Relaxed crystal structures

Sc2Ta3N5 (P-6m2), relaxed in r2SCAN:
{"group": "P-6m2", "cell": {"a": 3.031, "c": 13.471}, "sites": [["Ta", "1e", "2/3", "1/3", 0], ["N", "2h", "1/3", "2/3", 0.0994], ["Sc", "2g", 0, 0, 0.1973], ["N", "2i", "2/3", "1/3", 0.2957], ["Ta", "2h", "1/3", "2/3", 0.3938], ["N", "1f", "2/3", "1/3", 0.5]]}

ScTa3N4 (P63/mmc), relaxed in r2SCAN:
{"group": "P6_3/mmc", "cell": {"a": 2.993, "c": 22.135}, "sites": [["Sc", "2a", 0, 0, 0], ["N", "4f", "1/3", "2/3", 0.0602], ["Ta", "4f", "2/3", "1/3", 0.1203], ["N", "4f", "1/3", "2/3", 0.1857], ["Ta", "2d", "2/3", "1/3", 0.25]]}

ScTa4N5 (P63/mmc), relaxed in r2SCAN:
{"group": "P6_3/mmc", "cell": {"a": 2.981, "c": 27.908}, "sites": [["Sc", "2a", 0, 0, 0], ["N", "4f", "1/3", "2/3", 0.0479], ["Ta", "4f", "2/3", "1/3", 0.0956], ["N", "4f", "1/3", "2/3", 0.1475], ["Ta", "4f", "2/3", "1/3", 0.1985], ["N", "2c", "1/3", "2/3", 0.25]]}

LuTa3N4 (P63/mmc), relaxed in r2SCAN:
{"group": "P6_3/mmc", "cell": {"a": 3.025, "c": 22.472}, "sites": [["Lu", "2a", 0, 0, 0], ["N", "4f", "1/3", "2/3", 0.0642], ["Ta", "4f", "2/3", "1/3", 0.1226], ["N", "4f", "1/3", "2/3", 0.1869], ["Ta", "2d", "2/3", "1/3", 0.25]]}
